Relaxed structures from a DFT study of interstitial H in amorphous In-Ga-Zn oxide (In:Ga:Zn = 5:1:6)

They can include metastable forms and reference structures, such as a clean host or a free molecule. Learned potentials proposed many of the starting structures, and made any amorphous part.

A periodic cell (Ga6HIn30O90Zn36, charge +1), relaxed in r2SCAN:
163
Lattice="12.7451 0 0 0 12.7451 0 0 0 12.7451" pbc="T T T"
O 6.151 1.605 0.009
O 6.809 4.506 0.16
Ga 2.997 5.164 0.172
O 1.147 11.557 0.223
O 8.974 12.56 0.234
O 10.593 6.328 0.304
O 3.722 3.488 0.519
O 4.18 6.497 0.547
O 4.778 11.014 0.5
O 9.385 8.984 0.617
Zn 8.617 3.992 0.831
Zn 11.333 9.286 0.751
O 1.192 1.645 0.899
O 1.449 5.779 1.029
Zn 2.981 11.662 1.047
Zn 12.493 2.924 1.163
O 11.055 11.204 1.181
Zn 8.951 10.888 1.31
Zn 12.654 12.605 1.33
In 5.785 3.12 1.447
O 2.581 9.482 1.512
In 9.161 7.029 1.652
O 7.127 7.071 1.729
Zn 3.274 7.614 1.806
In 9.396 1.256 1.869
In 5.651 9.6 1.914
O 11.491 1.304 2.054
O 7.743 2.563 2.115
In 2.655 2.3 2.189
O 9.146 4.96 2.392
O 7.638 10.031 2.512
O 12.152 8.952 2.567
O 2.96 12.681 2.769
O 4.632 2.131 2.863
O 12.289 3.905 2.876
O 2.87 4.272 2.996
O 4.8 8.045 3.1
O 0.423 11.532 3.11
O 9.113 12.262 3.145
In 1.129 5.414 3.214
In 1.327 9.491 3.165
O 5.946 4.6 3.354
Zn 6.215 6.629 3.404
O 2.022 7.371 3.358
In 11.062 11.357 3.402
Zn 10.688 4.95 3.564
O 9.691 7.51 3.612
O 5.269 10.979 3.575
In 4.842 0.287 3.693
In 7.939 3.684 3.908
Zn 7.295 11.421 3.883
O 1.33 1.817 3.958
O 9.678 2.324 3.965
Ga 11.4 8.12 4.006
Zn 8.435 9.008 4.035
Ga 1.553 12.703 3.962
In 11.828 2.122 4.096
O 12.042 6.292 4.08
Ga 4.258 4.357 4.21
O 6.811 0.471 4.519
O 10.345 9.815 4.6
Zn 9.196 0.673 4.836
O 11.233 0.138 4.891
O 7.269 7.471 4.872
In 3.489 7.812 4.857
O 2.445 9.776 4.917
O 9.304 4.839 5.166
O 4.299 5.924 5.29
Zn 4.324 10.553 5.267
O 1.523 4.942 5.412
Zn 8.95 6.691 5.425
O 7.624 10.192 5.508
O 3.874 3.158 5.599
O 12.412 8.428 5.629
O 1.395 12.338 5.727
O 4.308 12.515 5.79
In 1.748 2.879 5.876
O 7.135 3.064 5.895
O 12.434 2.564 6.09
In 0.149 6.386 6.064
Zn 6.596 8.549 6.295
O 4.684 8.939 6.294
Zn 12.32 12.472 6.409
In 6.29 0.683 6.49
O 8.624 0.241 6.647
O 1.996 7.43 6.559
In 10.782 9.445 6.641
Zn 5.512 3.562 6.72
Zn 8.622 3.974 6.762
O 9.855 7.601 6.876
In 1.358 9.471 6.868
Ga 2.8 12.483 6.911
Ga 8.145 11.153 6.953
In 3.084 5.662 7.054
O 12.374 10.64 7.289
O 11.857 5.39 7.515
O 2.264 1.409 7.577
Zn 11.686 3.461 7.601
O 2.773 10.836 7.727
O 6.58 11.69 7.743
O 5.296 1.798 7.874
O 9.54 10.561 7.942
O 9.735 2.919 7.963
O 4.637 4.592 8.059
O 11.842 0.374 8.192
In 9.867 0.867 8.21
O 1.95 4.215 8.189
O 8.344 5.457 8.298
O 6.579 8.482 8.295
Zn 4.534 8.755 8.279
In 10.364 6.332 8.503
In 3.465 2.778 8.703
O 3.587 7.1 8.832
Zn 0.714 1.306 8.966
O 0.93 9.023 9.124
Zn 12.325 11.392 9.173
O 12.26 2.911 9.416
In 7.171 6.859 9.375
Zn 8.8 3.887 9.502
Zn 6.012 1.522 9.613
In 6.394 10.867 9.621
Zn 9.652 9.72 9.729
Zn 2.435 10.564 9.691
Zn 4.244 5.46 9.794
O 4.54 10.048 9.82
O 1.267 12.187 9.842
O 10.456 7.907 9.893
O 9.239 0.259 10.118
In 2.008 7.475 10.139
H 8.904 12.085 10.137
O 7.557 2.672 10.219
In 0.997 4.267 10.164
O 10.221 4.875 10.321
O 2.014 2.301 10.397
O 4.759 2.895 10.379
Zn 12.161 8.815 10.425
O 0.301 6.291 10.453
O 5.905 5.767 10.623
O 8.082 10.302 10.628
O 11.21 10.651 10.589
O 6.33 12.697 10.659
O 2.738 5.313 11.046
Zn 6.287 3.864 11.149
In 11.11 2.873 11.223
Zn 9.805 6.537 11.329
O 7.993 7.192 11.3
O 2.618 9.143 11.293
In 1.296 0.536 11.684
O 11.901 0.903 11.674
In 7.951 1.164 11.734
Zn 3.594 2.267 11.768
Zn 4.444 9.59 11.789
Zn 10.752 12.091 11.947
Zn 7.907 9.034 12.072
O 12.553 4 12.226
O 3.353 0.428 12.274
O 12.617 8.423 12.32
Zn 5.235 12.686 12.34
O 9.473 2.584 12.544
In 12.578 6.185 12.534
O 5.996 8.756 12.607
In 6.197 6.59 12.666
Zn 1.364 9.63 12.7

A periodic cell (Ga6HIn30O90Zn36, charge +1), relaxed in HSE06:
163
Lattice="12.7451 0 0 0 12.7451 0 0 0 12.7451" pbc="T T T"
O 6.176 1.61 0.014
O 6.788 4.5 0.17
Ga 2.997 5.161 0.18
O 1.151 11.562 0.225
O 8.984 12.58 0.234
O 10.613 6.364 0.297
O 3.719 3.487 0.533
O 4.779 11.019 0.494
O 4.181 6.488 0.556
O 9.377 8.988 0.619
Zn 8.6 3.987 0.828
Zn 11.328 9.276 0.773
O 1.2 1.641 0.917
O 1.447 5.771 1.036
Zn 2.984 11.677 1.05
Zn 12.501 2.919 1.178
O 11.047 11.202 1.214
Zn 8.955 10.894 1.308
Zn 12.658 12.604 1.343
In 5.788 3.111 1.454
O 2.579 9.479 1.514
In 9.175 7.026 1.644
O 7.152 7.046 1.705
Zn 3.287 7.616 1.816
In 9.394 1.262 1.88
In 5.645 9.622 1.913
O 11.48 1.301 2.071
O 7.749 2.57 2.128
In 2.657 2.299 2.196
O 9.162 4.964 2.375
O 7.626 10.048 2.504
O 12.194 8.909 2.552
O 4.63 2.094 2.83
O 2.957 12.665 2.793
O 12.301 3.899 2.893
O 2.856 4.256 3.013
O 4.807 8.065 3.099
O 0.407 11.525 3.124
In 1.135 5.415 3.219
In 1.336 9.485 3.16
O 9.096 12.285 3.159
O 5.929 4.602 3.342
Zn 6.224 6.639 3.377
O 2.039 7.36 3.365
In 11.046 11.397 3.416
Zn 10.701 4.947 3.56
O 9.712 7.529 3.588
O 5.265 10.994 3.572
In 4.828 0.287 3.712
In 7.948 3.713 3.901
Zn 7.286 11.425 3.892
O 1.325 1.809 3.955
O 9.678 2.335 3.97
Ga 11.422 8.119 3.992
Zn 8.441 9.016 4.015
Ga 1.538 12.699 3.961
In 11.82 2.125 4.105
O 12.06 6.291 4.08
Ga 4.253 4.373 4.211
O 6.775 0.464 4.571
O 10.373 9.824 4.581
O 7.287 7.475 4.844
O 11.222 0.155 4.902
Zn 9.169 0.7 4.851
In 3.484 7.802 4.863
O 2.428 9.758 4.916
O 9.331 4.857 5.143
Zn 4.301 10.536 5.248
O 4.279 5.922 5.302
O 1.526 4.94 5.428
Zn 8.972 6.705 5.4
O 7.639 10.194 5.504
O 3.866 3.149 5.576
O 12.414 8.418 5.625
O 1.387 12.348 5.724
In 1.751 2.875 5.847
O 4.284 12.492 5.803
O 7.147 3.158 5.858
O 12.447 2.587 6.082
In 0.151 6.384 6.058
Zn 6.594 8.531 6.275
O 4.681 8.93 6.28
Zn 12.314 12.458 6.407
In 6.23 0.587 6.525
O 1.989 7.424 6.565
In 10.79 9.437 6.617
O 8.623 0.23 6.666
Zn 5.506 3.538 6.699
Zn 8.637 4.002 6.742
O 9.876 7.602 6.861
In 1.351 9.456 6.87
Ga 2.772 12.477 6.917
Ga 8.165 11.14 6.952
In 3.068 5.653 7.06
O 12.373 10.626 7.278
O 11.858 5.415 7.514
O 2.27 1.415 7.575
Zn 11.708 3.483 7.608
O 2.743 10.834 7.727
O 6.595 11.639 7.755
O 5.314 1.788 7.865
O 9.744 2.932 7.944
O 9.549 10.524 7.922
O 4.616 4.569 8.047
O 11.831 0.379 8.184
In 9.872 0.896 8.192
O 1.953 4.226 8.223
O 8.363 5.468 8.304
O 6.574 8.395 8.264
Zn 4.565 8.722 8.282
In 10.363 6.345 8.491
In 3.457 2.779 8.699
O 3.567 7.089 8.835
Zn 0.71 1.312 8.975
O 0.917 9.018 9.127
Zn 12.317 11.399 9.163
O 12.263 2.923 9.433
In 7.171 6.829 9.385
Zn 8.815 3.888 9.487
Zn 6.026 1.553 9.617
Zn 9.644 9.721 9.722
Zn 2.418 10.557 9.685
In 6.39 10.896 9.653
Zn 4.232 5.453 9.787
O 4.566 10.036 9.815
O 10.454 7.901 9.883
O 1.255 12.193 9.851
O 9.225 0.297 10.087
In 1.999 7.484 10.127
H 8.925 12.119 10.106
O 7.561 2.692 10.233
In 1.006 4.266 10.183
O 10.229 4.868 10.322
O 2.005 2.295 10.401
O 4.744 2.888 10.37
Zn 12.145 8.821 10.436
O 0.331 6.287 10.482
O 5.892 5.763 10.625
O 8.061 10.271 10.62
O 11.196 10.662 10.58
O 6.335 12.717 10.661
O 2.744 5.286 11.061
In 11.124 2.885 11.238
Zn 6.269 3.861 11.159
Zn 9.812 6.528 11.32
O 7.987 7.166 11.298
O 2.618 9.143 11.276
In 1.297 0.531 11.692
O 11.911 0.913 11.69
In 7.963 1.182 11.737
Zn 3.571 2.285 11.768
Zn 4.446 9.586 11.785
Zn 10.762 12.099 11.955
Zn 7.895 9.005 12.072
O 12.552 4.005 12.241
O 3.349 0.439 12.274
O 12.619 8.435 12.321
Zn 5.232 12.708 12.342
O 9.481 2.591 12.537
In 12.59 6.194 12.545
O 5.984 8.743 12.627
In 6.187 6.581 12.67
Zn 1.376 9.63 12.696

A periodic cell (Ga6HIn30O90Zn36, net moment 1 μB), relaxed in r2SCAN:
163
Lattice="12.7451 0 0 0 12.7451 0 0 0 12.7451" pbc="T T T"
O 6.215 1.58 0.061
O 6.799 4.519 0.212
Ga 2.978 5.13 0.181
O 9.006 12.527 0.199
O 10.566 6.306 0.304
O 1.176 11.531 0.261
O 3.79 3.488 0.512
O 4.811 11.02 0.499
O 4.141 6.48 0.558
O 9.384 8.935 0.593
O 1.283 1.748 0.825
Zn 11.34 9.229 0.78
Zn 8.612 4.006 0.869
O 1.39 5.675 1.007
Zn 12.502 2.896 1.125
Zn 3.005 11.64 1.071
Zn 12.442 12.53 1.109
Zn 8.985 10.864 1.266
O 11.015 11.095 1.32
In 5.799 3.1 1.479
O 2.603 9.46 1.514
In 9.152 7.021 1.66
O 7.116 7.09 1.75
Zn 3.3 7.611 1.831
In 9.409 1.268 1.861
In 5.668 9.602 1.927
O 11.52 1.26 2.067
In 2.664 2.301 2.203
O 7.734 2.56 2.175
O 9.122 4.978 2.427
O 12.231 8.755 2.506
O 7.663 10.053 2.493
O 12.283 3.889 2.847
O 2.969 12.67 2.776
O 4.629 2.135 2.896
O 2.874 4.284 2.99
O 4.811 8.048 3.125
O 0.424 11.445 3.148
In 1.111 5.399 3.207
In 1.329 9.461 3.165
O 9.1 12.322 3.18
O 5.941 4.607 3.388
Zn 6.222 6.625 3.424
O 2.045 7.333 3.363
In 11.06 11.403 3.433
Zn 10.673 4.903 3.578
O 9.691 7.516 3.612
O 5.29 10.983 3.578
In 4.834 0.288 3.73
In 7.925 3.679 3.946
Zn 7.322 11.458 3.863
Ga 1.527 12.672 3.929
O 1.339 1.799 3.952
O 9.714 2.366 3.967
Ga 11.416 8.09 3.986
Zn 8.449 9.022 4.019
In 11.859 2.121 4.08
O 12.021 6.243 4.106
Ga 4.247 4.361 4.22
O 6.799 0.487 4.543
O 10.382 9.805 4.573
O 11.25 0.168 4.897
Zn 9.23 0.724 4.856
O 7.274 7.48 4.872
In 3.496 7.795 4.878
O 2.464 9.752 4.917
O 9.272 4.84 5.183
O 4.295 5.907 5.329
Zn 4.348 10.54 5.269
O 1.524 4.924 5.421
Zn 8.955 6.697 5.413
O 7.64 10.19 5.477
O 3.858 3.149 5.597
O 12.434 8.412 5.601
O 1.401 12.352 5.715
O 4.321 12.498 5.809
In 1.746 2.856 5.889
O 7.107 3.054 5.935
O 12.44 2.557 6.093
In 0.14 6.368 6.069
Zn 6.604 8.542 6.304
O 4.69 8.934 6.309
Zn 12.326 12.502 6.413
In 6.328 0.691 6.523
O 8.675 0.226 6.645
O 1.99 7.413 6.569
In 10.8 9.434 6.617
Zn 5.465 3.553 6.733
Zn 8.567 4.022 6.797
O 9.897 7.583 6.849
In 1.365 9.46 6.849
Ga 8.169 11.148 6.92
Ga 2.802 12.472 6.902
In 3.051 5.637 7.074
O 12.389 10.636 7.243
O 11.872 5.384 7.535
O 2.254 1.389 7.59
Zn 11.681 3.454 7.607
O 2.762 10.828 7.731
O 6.577 11.635 7.696
O 5.218 1.782 7.861
O 9.738 2.983 7.936
O 9.534 10.518 7.913
O 4.605 4.577 8.097
O 11.79 0.352 8.179
O 1.925 4.187 8.218
In 9.809 0.928 8.306
O 8.302 5.471 8.284
O 6.565 8.426 8.287
Zn 4.553 8.763 8.306
In 10.358 6.341 8.502
H 7.564 1.17 8.626
In 3.437 2.755 8.756
Zn 0.7 1.256 8.943
O 3.552 7.12 8.85
O 0.888 9.031 9.123
Zn 12.327 11.365 9.115
O 12.248 2.821 9.425
In 7.144 6.829 9.403
Zn 6.189 1.645 9.511
Zn 8.87 3.922 9.521
In 6.42 10.948 9.632
Zn 9.58 9.744 9.712
Zn 2.432 10.558 9.688
Zn 4.184 5.486 9.805
O 4.569 10.091 9.827
O 1.249 12.177 9.841
O 10.419 7.943 9.883
In 1.954 7.485 10.139
In 0.928 4.211 10.199
O 10.246 4.995 10.248
O 7.567 2.844 10.334
O 9.704 0.914 10.372
O 2.028 2.273 10.424
O 4.817 2.785 10.376
Zn 12.109 8.831 10.428
O 0.292 6.261 10.453
O 11.165 10.67 10.511
O 6.407 0.038 10.64
O 5.83 5.786 10.661
O 8.013 10.217 10.65
O 2.707 5.244 11.059
In 11.069 2.554 11.213
Zn 6.203 3.909 11.216
Zn 9.794 6.572 11.324
O 7.954 7.145 11.332
O 2.617 9.156 11.273
Zn 10.551 12.177 11.607
In 1.374 0.494 11.704
In 8.003 1.202 11.729
Zn 3.613 2.246 11.788
Zn 4.449 9.608 11.783
O 11.999 0.738 11.935
O 12.431 3.913 12.146
Zn 7.872 8.989 12.097
O 3.414 0.391 12.263
O 12.616 8.406 12.293
Zn 5.3 12.69 12.339
In 12.528 6.113 12.511
O 5.957 8.735 12.636
O 9.508 2.576 12.698
In 6.165 6.585 12.704
Zn 1.367 9.606 12.709

A periodic cell (Ga6HIn30O90Zn36, net moment 1 μB), relaxed in HSE06:
163
Lattice="12.7451 0 0 0 12.7451 0 0 0 12.7451" pbc="T T T"
O 6.79 4.466 0.138
Ga 2.987 5.136 0.189
O 9.024 12.51 0.179
O 10.591 6.349 0.297
O 1.168 11.537 0.296
O 3.815 3.508 0.544
O 4.146 6.49 0.545
O 9.375 8.918 0.624
O 4.796 10.994 0.555
O 1.373 1.815 0.758
Zn 8.603 3.975 0.82
Zn 11.329 9.19 0.814
O 1.395 5.655 1.023
Zn 12.556 2.901 1.121
Zn 2.989 11.6 1.119
Zn 12.377 12.498 1.079
Zn 8.993 10.847 1.277
In 5.815 3.062 1.424
O 11.009 11.067 1.368
O 2.582 9.454 1.544
O 7.129 7.015 1.726
In 9.157 6.989 1.657
In 9.403 1.247 1.837
Zn 3.316 7.612 1.842
O 11.514 1.274 2.023
In 5.679 9.598 1.951
O 7.736 2.534 2.139
In 2.689 2.289 2.225
O 9.148 4.937 2.37
O 12.258 8.708 2.507
O 7.659 10.05 2.51
O 4.671 2.051 2.807
O 2.982 12.655 2.803
O 12.31 3.87 2.852
O 2.878 4.244 3.036
O 4.824 8.046 3.131
In 1.129 5.384 3.212
In 1.324 9.429 3.194
O 0.414 11.407 3.203
O 9.098 12.33 3.176
O 5.948 4.597 3.389
Zn 6.247 6.629 3.424
O 2.072 7.307 3.381
In 11.051 11.407 3.458
Zn 10.682 4.883 3.555
O 9.699 7.497 3.597
O 5.3 10.985 3.604
In 4.848 0.278 3.766
O 1.328 1.779 3.917
O 9.71 2.364 3.938
In 7.923 3.675 3.906
Zn 7.325 11.449 3.89
Ga 1.525 12.653 3.92
Ga 11.422 8.059 3.973
Zn 8.463 9.024 4.028
In 11.847 2.113 4.064
O 12.041 6.218 4.098
Ga 4.268 4.37 4.238
O 6.809 0.48 4.593
O 10.385 9.79 4.553
O 11.237 0.178 4.901
Zn 9.192 0.744 4.854
O 7.284 7.51 4.881
In 3.516 7.781 4.886
O 2.473 9.731 4.925
O 9.262 4.846 5.127
Zn 4.34 10.534 5.283
O 1.544 4.91 5.444
O 4.293 5.895 5.36
Zn 8.962 6.699 5.403
O 7.673 10.228 5.519
O 3.885 3.109 5.579
O 12.434 8.395 5.579
O 1.438 12.399 5.713
In 1.765 2.831 5.827
O 4.351 12.503 5.845
O 7.103 3.079 5.918
In 0.157 6.367 6.048
O 12.464 2.571 6.062
Zn 6.637 8.592 6.323
O 4.709 8.919 6.311
Zn 12.358 12.487 6.382
In 6.326 0.698 6.56
O 1.994 7.414 6.565
In 10.814 9.436 6.583
O 8.679 0.303 6.704
Zn 5.467 3.554 6.741
Zn 8.582 4.034 6.745
O 9.888 7.612 6.836
In 1.383 9.451 6.847
Ga 8.209 11.215 6.942
Ga 2.817 12.482 6.913
In 3.022 5.633 7.084
O 12.414 10.621 7.196
O 11.865 5.424 7.508
O 2.309 1.418 7.586
Zn 11.724 3.496 7.581
O 2.771 10.831 7.716
O 6.647 11.691 7.781
O 9.758 2.993 7.888
O 9.585 10.541 7.881
O 5.386 1.792 8
O 4.572 4.559 8.102
O 11.881 0.346 8.165
O 8.312 5.505 8.244
In 9.939 0.962 8.257
O 1.896 4.236 8.266
O 6.58 8.473 8.345
Zn 4.535 8.724 8.295
In 10.367 6.389 8.477
In 3.401 2.819 8.756
O 3.523 7.111 8.854
Zn 0.734 1.281 8.96
O 0.9 9.055 9.121
Zn 12.397 11.338 9.079
H 6.989 2.748 9.163
O 12.209 2.838 9.425
In 7.154 6.814 9.403
Zn 8.972 3.98 9.451
In 6.475 10.72 9.584
Zn 9.628 9.76 9.674
Zn 2.471 10.555 9.687
Zn 5.551 1.141 9.785
Zn 4.16 5.51 9.824
O 4.566 10.049 9.83
O 1.291 12.163 9.845
O 10.444 7.958 9.867
O 7.474 2.873 9.994
In 1.943 7.514 10.137
In 0.896 4.223 10.219
O 10.268 5.061 10.224
O 9.647 0.902 10.293
O 1.957 2.261 10.405
O 4.691 2.746 10.434
Zn 12.119 8.843 10.447
O 0.325 6.276 10.494
O 11.205 10.685 10.473
O 5.84 5.743 10.63
O 8.076 10.164 10.66
O 6.421 12.549 10.7
O 2.707 5.179 11.081
In 11.085 2.531 11.221
Zn 6.133 3.827 11.178
Zn 9.814 6.616 11.317
O 7.944 7.114 11.328
O 2.618 9.145 11.293
Zn 10.544 12.171 11.542
In 8.001 1.092 11.643
In 1.374 0.437 11.705
Zn 4.454 9.586 11.803
O 11.997 0.717 11.913
Zn 3.423 2.287 11.856
O 12.407 3.916 12.147
Zn 7.879 8.949 12.11
O 3.432 0.372 12.186
O 12.616 8.418 12.305
Zn 5.298 12.656 12.435
In 12.544 6.122 12.533
O 9.42 2.555 12.55
O 6.248 1.597 12.66
In 6.168 6.551 12.685
O 5.964 8.717 12.66
Zn 1.37 9.598 12.726

A periodic cell (Ga6HIn30O90Zn36, charge -1), relaxed in r2SCAN:
163
Lattice="12.7451 0 0 0 12.7451 0 0 0 12.7451" pbc="T T T"
O 6.207 1.597 0.06
O 6.786 4.532 0.241
Ga 2.975 5.125 0.19
O 1.201 11.539 0.248
O 8.988 12.536 0.202
O 10.58 6.327 0.308
O 3.78 3.484 0.527
O 4.803 11.034 0.498
O 4.138 6.472 0.575
O 9.379 8.947 0.606
O 1.285 1.738 0.838
Zn 11.337 9.234 0.76
Zn 8.596 4.006 0.879
O 1.386 5.681 1.01
Zn 12.502 2.892 1.118
Zn 3.013 11.679 1.076
Zn 12.467 12.548 1.099
Zn 8.976 10.883 1.281
O 11.027 11.107 1.287
In 5.793 3.097 1.493
O 2.609 9.455 1.515
In 9.151 7.019 1.655
O 7.119 7.092 1.758
Zn 3.299 7.609 1.837
In 9.415 1.272 1.852
In 5.639 9.628 1.94
O 11.528 1.271 2.055
In 2.666 2.295 2.214
O 7.729 2.554 2.187
O 9.124 4.98 2.43
O 12.222 8.781 2.504
O 7.642 10.061 2.491
O 12.286 3.897 2.844
O 2.975 12.684 2.798
O 4.627 2.144 2.92
O 2.869 4.291 2.985
O 4.81 8.05 3.132
O 0.446 11.447 3.123
O 9.109 12.297 3.145
In 1.108 5.403 3.214
In 1.333 9.464 3.165
O 5.941 4.601 3.398
Zn 6.216 6.615 3.422
O 2.037 7.337 3.366
In 11.082 11.378 3.403
Zn 10.674 4.902 3.579
O 9.688 7.522 3.605
O 5.277 11 3.592
In 4.824 0.316 3.81
Zn 7.305 11.464 3.876
Ga 1.524 12.671 3.947
O 1.345 1.801 3.965
O 9.723 2.351 3.956
In 7.93 3.66 3.958
Ga 11.413 8.099 3.981
Zn 8.43 9.006 3.997
In 11.873 2.122 4.066
O 12.014 6.253 4.109
Ga 4.24 4.363 4.217
O 6.791 0.482 4.587
O 10.386 9.806 4.572
O 11.304 0.158 4.839
Zn 9.284 0.684 4.816
O 7.274 7.434 4.877
In 3.488 7.804 4.883
O 2.466 9.757 4.919
O 9.279 4.825 5.181
O 4.284 5.915 5.318
Zn 4.362 10.551 5.304
O 1.511 4.934 5.417
Zn 8.967 6.686 5.408
O 7.619 10.131 5.444
O 3.84 3.155 5.589
O 12.465 8.436 5.578
O 1.368 12.336 5.729
O 4.298 12.485 5.831
In 1.737 2.871 5.907
O 7.12 3.046 5.95
O 12.434 2.549 6.089
In 0.136 6.383 6.076
Zn 6.587 8.504 6.293
O 4.681 8.926 6.319
Zn 12.282 12.531 6.43
O 8.764 0.087 6.545
In 6.491 0.73 6.613
O 1.99 7.418 6.58
In 10.817 9.418 6.612
Zn 5.445 3.502 6.73
Zn 8.56 4.043 6.813
O 9.993 7.524 6.811
In 1.361 9.477 6.847
Ga 8.175 11.072 6.888
Ga 2.785 12.477 6.905
In 3.065 5.645 7.081
O 12.373 10.648 7.259
O 2.211 1.385 7.593
Zn 11.677 3.443 7.606
O 11.922 5.376 7.562
O 2.748 10.833 7.744
O 6.584 11.573 7.654
O 5.182 1.761 7.849
O 9.759 3.024 7.933
O 9.494 10.392 7.909
O 4.624 4.586 8.077
O 11.671 0.374 8.174
O 1.946 4.175 8.209
In 9.646 0.963 8.321
O 8.319 5.489 8.293
O 6.567 8.39 8.27
Zn 4.567 8.753 8.324
H 7.686 1.192 8.437
In 10.388 6.322 8.512
In 3.447 2.726 8.75
Zn 0.646 1.246 8.92
O 3.566 7.103 8.861
O 0.894 9.012 9.12
Zn 12.243 11.413 9.111
O 12.26 2.823 9.427
In 7.146 6.824 9.42
Zn 6.228 1.667 9.487
Zn 8.874 3.926 9.532
In 6.426 10.984 9.616
Zn 9.561 9.717 9.734
Zn 2.383 10.549 9.681
Zn 4.197 5.434 9.807
O 4.587 10.093 9.824
O 1.2 12.183 9.824
O 10.432 7.933 9.887
In 1.969 7.473 10.143
In 0.943 4.203 10.191
O 10.26 4.997 10.262
O 9.723 0.943 10.413
O 2.035 2.272 10.429
O 4.802 2.865 10.375
O 7.575 2.877 10.369
O 0.298 6.254 10.447
Zn 12.118 8.846 10.418
O 11.14 10.667 10.522
O 6.408 0.055 10.636
O 5.825 5.805 10.68
O 7.991 10.207 10.656
O 2.706 5.256 11.067
In 11.069 2.548 11.212
Zn 6.211 3.917 11.236
Zn 9.796 6.573 11.328
O 7.959 7.153 11.349
O 2.619 9.165 11.263
Zn 10.545 12.191 11.622
In 1.384 0.508 11.685
In 8.001 1.228 11.726
Zn 3.64 2.258 11.78
Zn 4.456 9.63 11.772
O 12.015 0.739 11.941
O 12.436 3.909 12.146
Zn 7.855 9 12.119
O 3.42 0.403 12.253
O 12.625 8.414 12.286
Zn 5.308 12.697 12.32
In 12.533 6.108 12.499
O 9.522 2.587 12.728
In 6.158 6.593 12.715
O 5.942 8.74 12.654
Zn 1.379 9.613 12.709

A periodic cell (Ga6HIn30O90Zn36, charge -1), relaxed in HSE06:
163
Lattice="12.7451 0 0 0 12.7451 0 0 0 12.7451" pbc="T T T"
O 6.238 1.586 0.066
O 6.767 4.514 0.246
Ga 2.976 5.109 0.208
O 9.002 12.546 0.192
O 10.604 6.38 0.298
O 1.208 11.55 0.257
O 4.802 11.034 0.491
O 3.79 3.474 0.552
O 4.138 6.455 0.585
O 9.363 8.949 0.609
O 1.316 1.76 0.833
Zn 11.326 9.213 0.78
Zn 8.579 3.995 0.878
O 1.382 5.665 1.02
Zn 12.524 2.895 1.127
Zn 3.022 11.704 1.083
Zn 12.45 12.534 1.094
Zn 8.981 10.89 1.286
O 11.027 11.093 1.317
In 5.799 3.068 1.492
O 2.603 9.444 1.517
In 9.161 7.014 1.65
O 7.138 7.053 1.736
In 9.425 1.272 1.848
Zn 3.31 7.607 1.845
In 5.63 9.653 1.943
O 11.529 1.274 2.051
In 2.68 2.284 2.23
O 7.737 2.553 2.197
O 9.146 4.98 2.407
O 12.239 8.761 2.512
O 7.628 10.073 2.489
O 2.981 12.687 2.817
O 4.64 2.115 2.908
O 12.302 3.891 2.858
O 2.861 4.273 3.003
O 4.814 8.066 3.129
O 0.447 11.429 3.137
O 9.112 12.306 3.141
In 1.114 5.398 3.223
In 1.338 9.453 3.157
O 5.942 4.6 3.417
Zn 6.225 6.624 3.406
O 2.047 7.322 3.373
In 11.086 11.376 3.413
Zn 10.681 4.891 3.572
O 9.699 7.53 3.59
O 5.274 11.021 3.587
In 4.821 0.326 3.862
Zn 7.293 11.468 3.89
Ga 1.522 12.66 3.947
O 1.343 1.791 3.961
O 9.735 2.36 3.951
In 7.932 3.662 3.954
Ga 11.423 8.088 3.982
Zn 8.429 9.013 3.988
In 11.879 2.12 4.062
O 12.023 6.243 4.114
Ga 4.238 4.378 4.222
O 6.782 0.472 4.644
O 10.401 9.804 4.568
O 11.315 0.162 4.823
Zn 9.303 0.686 4.805
O 7.282 7.448 4.857
In 3.483 7.799 4.887
O 2.444 9.733 4.916
O 9.258 4.828 5.162
O 4.262 5.917 5.329
Zn 4.341 10.549 5.294
O 1.515 4.93 5.436
Zn 8.971 6.692 5.388
O 7.629 10.14 5.449
O 3.83 3.154 5.575
O 12.452 8.413 5.588
O 1.356 12.344 5.727
O 4.251 12.463 5.822
In 1.738 2.862 5.881
O 7.118 3.053 5.953
O 12.441 2.581 6.071
In 0.139 6.377 6.075
Zn 6.583 8.502 6.281
O 4.675 8.923 6.308
Zn 12.274 12.512 6.421
O 8.826 0.089 6.553
O 1.981 7.415 6.59
In 10.81 9.4 6.601
In 6.594 0.799 6.66
Zn 5.423 3.493 6.728
Zn 8.563 4.05 6.806
O 9.977 7.522 6.809
In 1.35 9.47 6.84
Ga 8.192 11.087 6.881
Ga 2.765 12.477 6.903
In 3.046 5.639 7.088
O 12.362 10.629 7.24
O 2.212 1.397 7.583
Zn 11.698 3.468 7.611
O 11.909 5.404 7.558
O 2.713 10.834 7.739
O 6.63 11.617 7.672
O 5.182 1.761 7.848
O 9.772 3.037 7.922
O 9.494 10.366 7.885
O 4.601 4.586 8.075
O 11.691 0.379 8.167
O 1.946 4.19 8.246
In 9.687 0.991 8.312
O 8.308 5.487 8.29
O 6.552 8.322 8.251
Zn 4.581 8.727 8.326
H 7.709 1.255 8.381
In 10.367 6.328 8.505
In 3.437 2.73 8.745
Zn 0.655 1.257 8.932
O 3.539 7.099 8.877
O 0.868 9.024 9.121
Zn 12.255 11.408 9.093
O 12.258 2.838 9.444
In 7.134 6.796 9.425
Zn 6.189 1.672 9.513
Zn 8.873 3.923 9.521
In 6.428 11.005 9.61
Zn 9.547 9.72 9.716
Zn 2.375 10.556 9.674
Zn 4.171 5.431 9.818
O 4.614 10.09 9.815
O 1.195 12.186 9.839
O 10.426 7.934 9.872
In 1.946 7.504 10.122
In 0.95 4.199 10.214
O 10.24 5.019 10.246
O 9.728 0.968 10.395
O 2.019 2.253 10.421
O 4.773 2.867 10.379
O 7.568 2.873 10.365
Zn 12.093 8.858 10.433
O 0.336 6.253 10.48
O 11.124 10.681 10.497
O 6.425 0.06 10.635
O 7.964 10.175 10.634
O 5.81 5.799 10.682
O 2.709 5.191 11.097
In 11.086 2.539 11.227
Zn 6.2 3.909 11.234
O 2.621 9.173 11.242
Zn 9.797 6.586 11.32
O 7.944 7.133 11.34
Zn 10.542 12.205 11.595
In 1.388 0.5 11.695
In 8.014 1.237 11.72
Zn 3.598 2.279 11.786
Zn 4.465 9.627 11.763
O 12.023 0.736 11.943
Zn 7.837 8.978 12.111
O 3.422 0.411 12.246
O 12.425 3.914 12.15
O 12.629 8.433 12.289
Zn 5.309 12.709 12.319
In 12.547 6.113 12.511
O 9.525 2.583 12.724
In 6.147 6.579 12.718
O 5.928 8.725 12.677
Zn 1.393 9.621 12.703
